Relaxed point defects in Ti4GaGe (Pmma)

Each is one defect in a periodic cell, named by the atoms that it adds and removes. Nearby atoms may have rearranged, and its site needn't be the most stable one. Unless it was free, the lattice is the bulk crystal's, which may come from another functional.

One interstitial O atom (Ga8Ge8OTi32, net moment 1.5 μB), relaxed in r2SCAN with the lattice free:
49
Lattice="5.4231 0.0648 7.7724 5.4231 -0.0646 -7.7723 -5.4232 9.0753 0.0745" pbc="T T T"
Ge 4.085 2.184 -6.474
Ti 1.369 6.642 -6.28
Ga 1.371 4.14 -5.346
Ga 6.793 -0.02 -5.185
Ti 4.117 4.437 -5.18
Ti -1.359 9.024 -5.116
O 1.368 5.888 -4.33
Ti 2.726 2.241 -3.885
Ti 5.433 2.225 -3.881
Ti -0.104 6.992 -3.69
Ti 2.842 6.992 -3.69
Ti 1.369 4.573 -2.716
Ga 4.043 0.006 -2.578
Ti 6.792 -0.021 -2.567
Ga 4.073 4.53 -2.578
Ge 6.793 2.269 -1.357
Ge 1.37 2.299 -1.338
Ti 4.087 2.252 -1.292
Ti -1.355 6.789 -1.204
Ge 1.37 6.77 -1.206
Ti 4.094 6.789 -1.203
Ti -2.681 4.529 0.045
Ti 0.024 4.517 0.015
Ti 2.715 4.518 0.016
Ti 5.42 4.529 0.045
Ti -0.018 9.047 0.077
Ti 2.756 9.047 0.077
Ti -5.389 9.058 0.089
Ti -2.718 9.059 0.089
Ti 6.792 2.084 1.195
Ge 4.077 2.249 1.298
Ti 1.37 2.27 1.273
Ge -1.348 6.799 1.405
Ti 1.369 6.789 1.367
Ge 4.087 6.799 1.406
Ga 1.37 4.51 2.619
Ti 4.046 4.501 2.592
Ga 1.37 9.033 2.723
Ti -1.325 9.089 2.655
Ti 2.729 2.29 3.892
Ti 5.436 2.306 3.887
Ti -0.014 6.8 3.95
Ti 2.753 6.798 3.948
Ga 4.119 0.07 5.194
Ti 1.369 4.606 5.21
Ga 4.089 4.595 5.194
Ti 1.37 9.11 5.306
Ti 4.075 2.316 6.48
Ge 1.37 6.845 6.59
